Relaxed structures: Fm-3m RbBr(110) on F-43m InP(110)

3 cells of RbBr(110) on 4 of InP(110), with [1-1-2] along [1-10]; the film is strained by −0.9% and −0.9% in the plane and +0.8% along its normal. The learned potential PET-MAD placed the film on the substrate, for up to three pairs of terminations. DFT then relaxed up to 6 Å on each side of the interface, with the rest of the substrate held and the rest of the film rigid, and the same atoms of each slab alone.

The interface (24 Br, 44 In, 44 P and 24 Rb atoms), relaxed in r2SCAN+rVV10:
136
Lattice="8.3241 0 0 0 11.772 0 0 0 56" pbc="T T F"
P 2.079 4.235 7.468
P 6.241 4.235 7.468
P 2.079 10.121 7.468
P 6.241 10.121 7.468
In 4.16 5.468 8.129
In 8.322 5.468 8.129
In 4.16 11.354 8.129
In 8.322 11.354 8.129
In 2.084 2.93 9.688
In 6.246 2.93 9.688
In 2.084 8.816 9.688
In 6.246 8.816 9.688
P 0.002 1.466 9.788
P 4.164 1.466 9.788
P 0.002 7.352 9.788
P 4.164 7.352 9.788
P 2.082 4.383 11.822
P 6.244 4.383 11.822
P 2.082 10.269 11.822
P 6.244 10.269 11.822
In 0.002 5.865 11.882
In 4.164 5.865 11.882
In 0.002 11.752 11.882
In 4.164 11.752 11.882
P 0 1.472 13.928
P 4.162 1.472 13.928
In 2.081 2.943 13.928
In 6.243 2.943 13.928
P 0 7.358 13.928
P 4.162 7.358 13.928
In 2.081 8.829 13.928
In 6.243 8.829 13.928
In 0 0 16.009
In 4.162 0 16.009
P 2.081 4.415 16.009
P 6.243 4.415 16.009
In 0 5.886 16.009
In 4.162 5.886 16.009
P 2.081 10.3 16.009
P 6.243 10.3 16.009
P 0 1.472 18.09
P 4.162 1.472 18.09
In 2.081 2.943 18.09
In 6.243 2.943 18.09
P 0 7.358 18.09
P 4.162 7.358 18.09
In 2.081 8.829 18.09
In 6.243 8.829 18.09
In 0 0 20.172
In 4.162 0 20.172
P 2.081 4.415 20.172
P 6.243 4.415 20.172
In 0 5.886 20.172
In 4.162 5.886 20.172
P 2.081 10.3 20.172
P 6.243 10.3 20.172
P 0 1.472 22.253
P 4.162 1.472 22.253
In 2.081 2.943 22.253
In 6.243 2.943 22.253
P 0 7.358 22.253
P 4.162 7.358 22.253
In 2.081 8.829 22.253
In 6.243 8.829 22.253
P 6.249 4.406 24.329
In 0.005 5.879 24.298
In 0.006 11.75 24.333
In 4.145 11.74 24.277
P 2.081 4.404 24.36
In 4.165 5.889 24.352
P 2.079 10.256 24.362
P 6.237 10.28 24.35
P 4.117 1.535 26.312
P 0.014 1.404 26.448
In 6.274 2.884 26.389
P 8.317 7.405 26.377
In 2.012 2.974 26.505
P 4.18 7.321 26.484
In 2.118 8.815 26.503
In 6.222 8.866 26.507
In 4.183 11.398 27.896
In 8.287 5.472 27.955
In 4.125 5.534 28.321
In 0.048 11.521 28.412
P 6.237 4.193 28.55
P 1.994 4.245 28.743
P 2.159 10.127 28.689
P 6.218 10.188 28.687
Br 0.528 1.058 30.806
Br 4.284 5.981 31.217
Rb 1.396 7.629 31.209
Rb 4.346 10.921 31.542
Rb 6.846 3.583 31.645
Br 7.066 9.199 32.007
Rb 2.756 3.585 33.673
Br 5.395 1.528 33.864
Br 0.046 5.449 33.901
Rb 8.316 11.387 33.941
Br 2.725 9.341 33.953
Rb 5.51 7.358 34.051
Br 1.332 1.532 36.358
Rb 6.881 3.494 36.358
Br 4.107 5.456 36.358
Rb 1.332 7.418 36.358
Br 6.881 9.38 36.358
Rb 4.107 11.342 36.358
Br 5.494 1.532 38.801
Rb 2.719 3.494 38.801
Br 8.269 5.456 38.801
Rb 5.494 7.418 38.801
Br 2.719 9.38 38.801
Rb 8.269 11.342 38.801
Br 1.332 1.532 41.243
Rb 6.881 3.494 41.243
Br 4.107 5.456 41.243
Rb 1.332 7.418 41.243
Br 6.881 9.38 41.243
Rb 4.107 11.342 41.243
Br 5.494 1.532 43.686
Rb 2.719 3.494 43.686
Br 8.269 5.456 43.686
Rb 5.494 7.418 43.686
Br 2.719 9.38 43.686
Rb 8.269 11.342 43.686
Br 1.336 1.529 46.169
Rb 6.89 3.495 46.164
Br 4.111 5.453 46.169
Rb 1.341 7.419 46.164
Br 6.886 9.377 46.169
Rb 4.115 11.343 46.164
Br 5.504 1.535 48.518
Rb 2.723 3.49 48.502
Br 8.279 5.459 48.518
Rb 5.498 7.414 48.502
Br 2.729 9.383 48.518
Rb 8.273 11.338 48.502

The strained slab of Fm-3m RbBr(110) alone (24 Br and 24 Rb atoms), relaxed in r2SCAN+rVV10:
48
Lattice="8.3241 0 0 0 11.772 0 0 0 30.24" pbc="T T F"
Br 1.348 1.516 6.624
Br 4.126 5.446 6.617
Br 6.895 9.362 6.618
Rb 4.117 11.315 6.649
Rb 6.894 3.474 6.659
Rb 1.336 7.392 6.652
Br 5.501 1.513 8.991
Rb 2.733 3.479 8.975
Br 8.278 5.437 8.996
Rb 5.508 7.403 8.974
Br 2.724 9.356 8.99
Rb 8.278 11.321 8.977
Br 1.333 1.518 11.463
Rb 6.882 3.48 11.463
Br 4.107 5.442 11.463
Rb 1.333 7.404 11.463
Br 6.882 9.366 11.463
Rb 4.107 11.328 11.463
Br 5.495 1.518 13.906
Rb 2.72 3.48 13.906
Br 8.269 5.442 13.906
Rb 5.495 7.404 13.906
Br 2.72 9.366 13.906
Rb 8.269 11.328 13.906
Br 1.333 1.518 16.349
Rb 6.882 3.48 16.349
Br 4.107 5.442 16.349
Rb 1.333 7.404 16.349
Br 6.882 9.366 16.349
Rb 4.107 11.328 16.349
Br 5.495 1.518 18.791
Rb 2.72 3.48 18.791
Br 8.269 5.442 18.791
Rb 5.495 7.404 18.791
Br 2.72 9.366 18.791
Rb 8.269 11.328 18.791
Br 1.337 1.515 21.275
Rb 6.891 3.481 21.269
Br 4.112 5.439 21.275
Rb 1.341 7.405 21.269
Br 6.886 9.363 21.275
Rb 4.116 11.329 21.269
Br 5.505 1.521 23.623
Rb 2.724 3.476 23.608
Br 8.279 5.445 23.623
Rb 5.498 7.4 23.608
Br 2.73 9.369 23.623
Rb 8.273 11.324 23.608
